Relaxed structures: P2/c LuTaO4(11-1) on Pnma CuSbS2(001)

1 cell of LuTaO4(11-1) on 2 of CuSbS2(001), with [101] along [1-10]; the film is strained by +4.8% and −3.4% in the plane and −0.5% along its normal. The learned potential PET-MAD placed the film on the substrate, for up to three pairs of terminations. DFT then relaxed up to 6 Å on each side of the interface, with the rest of the substrate held and the rest of the film rigid, and the same atoms of each slab alone.

The interface (16 Cu, 12 Lu, 48 O, 32 S, 16 Sb and 12 Ta atoms), relaxed in r2SCAN+rVV10:
136
Lattice="3.7688 6.0424 0 -3.7688 6.0424 0 0 0 60.48" pbc="T T F"
S 0.941 2.344 7.1
S 0.941 8.387 7.1
Cu 0.945 4.447 7.766
Cu 0.945 10.49 7.766
S -0.94 5.472 8.192
S 2.829 5.472 8.192
Sb -0.942 1.808 8.743
Sb -0.942 7.851 8.743
Sb 0.94 4.441 10.725
Sb 0.94 10.484 10.725
S -2.827 6.83 11.185
S 0.942 6.83 11.185
S -0.942 3.78 12.337
Cu -0.942 7.549 12.251
Cu 2.827 7.549 12.251
S -0.942 9.822 12.337
S -0.942 6.801 14.404
S 2.827 6.801 14.404
Cu -0.942 4.527 14.49
Cu -0.942 10.57 14.49
S 0.942 3.773 15.573
S 0.942 9.816 15.573
Sb -2.827 7.412 16.058
Sb 0.942 7.412 16.058
Sb -0.942 4.672 17.891
Sb 2.827 4.672 17.891
S -0.942 2.269 18.375
S -0.942 8.311 18.375
Cu 0.942 1.515 19.458
S -2.827 5.284 19.545
S 0.942 5.284 19.545
Cu 0.942 7.557 19.458
S 0.942 2.263 21.611
S 0.942 8.305 21.611
Cu -2.827 4.536 21.698
Cu 0.942 4.536 21.698
S -0.942 5.29 22.781
S 2.827 5.29 22.781
Sb -0.942 1.651 23.265
Sb -0.942 7.694 23.265
Sb 0.942 4.391 25.098
Sb 0.942 10.434 25.098
S -2.827 6.795 25.583
S 0.942 6.795 25.583
Cu -0.942 7.549 26.666
Cu 2.827 7.549 26.666
S -0.942 3.78 26.752
S -0.942 9.822 26.752
S -0.942 6.801 28.819
S 2.827 6.801 28.819
Cu -0.942 4.527 28.905
Cu -0.942 10.57 28.905
S 0.952 3.785 29.985
S 0.934 9.806 29.958
Sb -2.842 7.429 30.482
Sb 0.937 7.421 30.468
Sb -0.986 4.735 32.197
Sb 2.802 4.684 32.366
S -0.898 2.346 32.777
S -0.908 8.364 32.955
Cu 0.938 1.541 33.83
S 0.842 5.373 33.821
Cu 1.024 7.631 33.838
S -2.792 5.322 33.913
O -1.125 10.167 35.72
O 1.616 7.617 35.88
O 0.747 1.693 36.001
O -0.857 4.226 36.348
Lu -2.594 5.549 36.745
Lu 1.007 5.509 36.663
Ta -0.802 2.405 36.822
O -0.77 6.849 36.764
Ta -1.022 8.775 36.915
O 0.544 9.572 37.631
O 2.997 6.327 37.723
O 1.248 3.483 37.779
O -1.023 2.547 38.787
O -2.14 5.585 38.94
O 0.705 5.69 38.944
O -0.925 8.202 39.346
Ta 2.738 6.607 39.657
Lu 0.98 9.557 39.766
Lu 1.025 3.457 39.889
Ta -0.771 6.41 39.908
O 2.935 4.793 40.071
O 0.398 1.387 40.62
O 1.259 7.378 40.672
O -0.773 4.367 40.811
O -1.084 6.583 41.85
O 1.639 3.488 42.022
O 0.719 9.632 41.997
O 2.748 6.123 42.615
Ta -1.085 4.558 42.742
Lu 0.888 1.438 42.828
Lu 1.025 7.43 42.919
Ta -0.773 10.355 43.003
O -0.837 2.748 43.13
O -2.576 5.282 43.747
O 0.273 5.38 43.724
O -0.771 8.33 43.895
O 2.647 4.491 44.929
O 0.681 1.497 45.076
O 1.601 7.438 45.101
O -1.058 4.031 45.694
Ta -1.123 8.508 45.821
Lu 0.85 5.388 45.907
Lu -2.782 5.338 45.998
Ta -0.81 2.22 46.081
O -0.874 6.699 46.209
O 1.155 3.189 46.826
O 0.235 9.33 46.803
O 2.96 6.238 46.974
O -1.159 2.399 48.008
O -2.252 5.379 48.238
O 0.643 5.447 48.155
O -1.067 8 48.756
Ta 2.61 6.403 48.898
Lu 0.83 9.361 48.964
Lu 0.938 3.271 49.113
Ta -0.841 6.199 49.204
O 2.808 4.621 49.397
O 0.199 1.195 49.901
O 1.144 7.098 49.91
O -0.822 4.237 50.129
O -1.149 6.514 51.119
O 0.59 9.317 51.103
O 1.435 3.228 51.31
Lu 0.63 1.175 52.025
Ta -1.115 4.385 52.101
O 2.588 5.933 52.102
Ta -0.806 10.05 52.121
Lu 0.84 7.244 52.191
O -1.034 2.555 52.622
O -2.693 5.132 52.821
O 0.181 5.27 53.015
O -0.63 8.703 53.361

The strained slab of P2/c LuTaO4(11-1) alone (12 Lu, 48 O and 12 Ta atoms), relaxed in r2SCAN+rVV10:
72
Lattice="3.7688 6.0424 0 -3.7688 6.0424 0 0 0 32" pbc="T T F"
O 2.489 4.138 7.124
O 1.674 7.562 7.459
O 0.79 1.666 7.671
O -0.858 4.253 7.853
Lu 1.028 5.582 8.286
Ta -0.799 2.411 8.362
Lu -2.529 5.625 8.432
O -0.723 6.894 8.371
Ta -1.088 8.835 8.358
O 0.452 9.632 9.148
O 3.01 6.317 9.325
O 1.29 3.549 9.361
O -1.067 2.57 10.325
O -2.126 5.605 10.539
O 0.718 5.724 10.529
O -0.931 8.236 11.021
Ta 2.732 6.635 11.241
Lu 0.942 9.569 11.325
Lu 1.038 3.49 11.476
Ta -0.75 6.445 11.517
O 2.936 4.828 11.673
O 0.379 1.431 12.199
O 1.247 7.395 12.263
O -0.765 4.393 12.402
O -1.087 6.606 13.442
O 1.635 3.51 13.613
O 0.715 9.655 13.588
O 2.745 6.146 14.207
Ta -1.088 4.581 14.333
Lu 0.884 1.461 14.419
Lu 1.021 7.453 14.51
Ta -0.776 10.378 14.594
O -0.84 2.771 14.722
O -2.579 5.304 15.339
O 0.269 5.403 15.315
O -0.774 8.353 15.486
O 2.644 4.514 16.521
O 0.678 1.52 16.667
O 1.598 7.461 16.692
O -1.062 4.054 17.285
Ta -1.126 8.531 17.412
Lu 0.847 5.411 17.498
Lu -2.785 5.361 17.589
Ta -0.814 2.243 17.673
O -0.878 6.721 17.801
O 1.152 3.212 18.418
O 0.232 9.353 18.394
O 2.957 6.261 18.565
O -1.163 2.422 19.6
O 0.64 5.47 19.746
O -2.256 5.402 19.829
O -1.071 8.022 20.348
Ta 2.606 6.426 20.489
Lu 0.826 9.384 20.555
Lu 0.934 3.294 20.704
Ta -0.844 6.222 20.796
O 2.804 4.644 20.988
O 0.196 1.218 21.492
O 1.14 7.121 21.501
O -0.826 4.259 21.721
O -1.152 6.537 22.71
O 0.586 9.34 22.695
O 1.432 3.251 22.902
Lu 0.627 1.198 23.617
Ta -1.118 4.408 23.692
O 2.585 5.956 23.694
Ta -0.809 10.073 23.712
Lu 0.837 7.267 23.782
O -1.038 2.578 24.213
O -2.696 5.155 24.413
O 0.177 5.293 24.607
O -0.634 8.726 24.952

The interface (16 Cu, 12 Lu, 48 O, 32 S, 16 Sb and 12 Ta atoms), relaxed in r2SCAN+rVV10:
136
Lattice="3.7688 6.0424 0 -3.7688 6.0424 0 0 0 60.48" pbc="T T F"
Sb 0.948 4.495 7.075
Sb 0.948 10.537 7.075
S -2.822 6.824 7.454
S 0.947 6.824 7.454
Cu -0.935 7.538 8.522
Cu 2.834 7.538 8.522
S -0.938 3.757 8.652
S -0.938 9.799 8.652
S -0.946 6.808 10.687
S 2.822 6.808 10.687
Cu -0.943 4.528 10.786
Cu -0.943 10.571 10.786
S 0.942 3.773 11.845
S 0.942 9.816 11.845
Sb -2.827 7.412 12.329
Sb 0.942 7.412 12.329
Sb -0.942 4.672 14.162
Sb 2.827 4.672 14.162
S -0.942 2.269 14.647
S -0.942 8.311 14.647
Cu 0.942 1.515 15.73
Cu 0.942 7.557 15.73
S -2.827 5.284 15.816
S 0.942 5.284 15.816
S 0.942 2.263 17.883
S 0.942 8.305 17.883
Cu -2.827 4.536 17.969
Cu 0.942 4.536 17.969
S -0.942 5.29 19.053
S 2.827 5.29 19.053
Sb -0.942 1.651 19.537
Sb -0.942 7.694 19.537
Sb 0.942 4.391 21.37
Sb 0.942 10.434 21.37
S -2.827 6.795 21.854
S 0.942 6.795 21.854
Cu -0.942 7.549 22.938
Cu 2.827 7.549 22.938
S -0.942 3.78 23.024
S -0.942 9.822 23.024
S -0.942 6.801 25.09
S 2.827 6.801 25.09
Cu -0.942 4.527 25.177
Cu -0.942 10.57 25.177
S 0.942 3.773 26.26
S 0.942 9.816 26.26
Sb -2.827 7.412 26.744
Sb 0.942 7.412 26.744
Sb -0.942 4.672 28.577
Sb 2.827 4.672 28.577
S -0.942 2.269 29.062
S -0.942 8.311 29.062
Cu -2.825 7.523 30.097
Cu 0.943 7.511 30.067
S -2.81 5.268 30.264
S 0.942 5.261 30.257
S 0.896 8.378 32.144
S 0.929 2.344 32.19
Cu -2.767 4.6 32.518
Cu 0.942 4.62 32.498
S 2.853 5.32 33.575
Sb -0.978 1.691 33.709
S -0.89 5.314 33.715
Sb -0.966 7.75 33.781
O -2.888 7.101 35.553
O 0.19 9.464 35.912
O -0.726 3.289 36.335
O 1.336 6.76 36.265
Lu 3.236 5.411 36.571
O 1.514 4.133 36.817
Lu -0.34 5.397 36.758
Ta 1.415 8.557 36.889
Ta 1.093 2.25 36.982
O -1.078 7.409 37.559
O -0.332 1.301 37.804
O -2.385 4.702 37.777
O 1.127 8.407 38.81
O 0.047 5.398 38.931
O 2.876 5.254 39.004
O 1.211 2.757 39.291
Ta -2.67 4.383 39.674
Lu -0.65 7.44 39.756
Lu -0.601 1.451 39.9
Ta 1.386 4.545 39.922
O -2.443 6.182 40.116
O -1.218 3.542 40.613
O -0.376 9.591 40.682
O 1.368 6.586 40.819
O 1.06 4.369 41.856
O 0.013 1.422 42.027
O -0.907 7.363 42.002
O -2.646 4.829 42.62
Ta 1.059 6.394 42.747
Lu -0.738 3.471 42.833
Lu -0.601 9.564 42.924
Ta -2.398 6.639 43.008
O 1.307 8.204 43.136
O 2.416 5.572 43.729
O -0.432 5.67 43.753
O 1.373 2.622 43.9
O -2.747 6.461 44.935
O -0.944 3.412 45.081
O -0.024 9.557 45.106
O 1.085 6.921 45.699
Ta 1.021 2.444 45.826
Lu 2.993 5.564 45.912
Lu -0.638 5.614 46.003
Ta 1.333 8.732 46.087
O 1.269 4.253 46.215
O -0.47 1.72 46.832
O -1.39 7.664 46.808
O -2.434 4.714 46.979
O 0.984 8.553 48.014
O 2.787 5.505 48.16
O -0.109 5.573 48.243
O 1.076 2.953 48.762
Ta -2.784 4.549 48.903
Lu -0.796 7.634 48.969
Lu -0.688 1.639 49.118
Ta 1.303 4.753 49.21
O -2.586 6.331 49.402
O -1.426 3.714 49.906
O -0.482 9.897 49.915
O 1.321 6.716 50.135
O 0.995 4.438 51.124
O -1.036 7.677 51.108
O -0.19 1.682 51.316
Lu -0.995 3.734 52.031
O -2.806 5.019 52.108
Ta 1.029 6.567 52.106
Ta -2.431 6.944 52.126
Lu -0.785 9.75 52.196
O 1.109 8.397 52.627
O -0.549 5.82 52.827
O 2.324 5.682 53.021
O -2.255 8.292 53.366
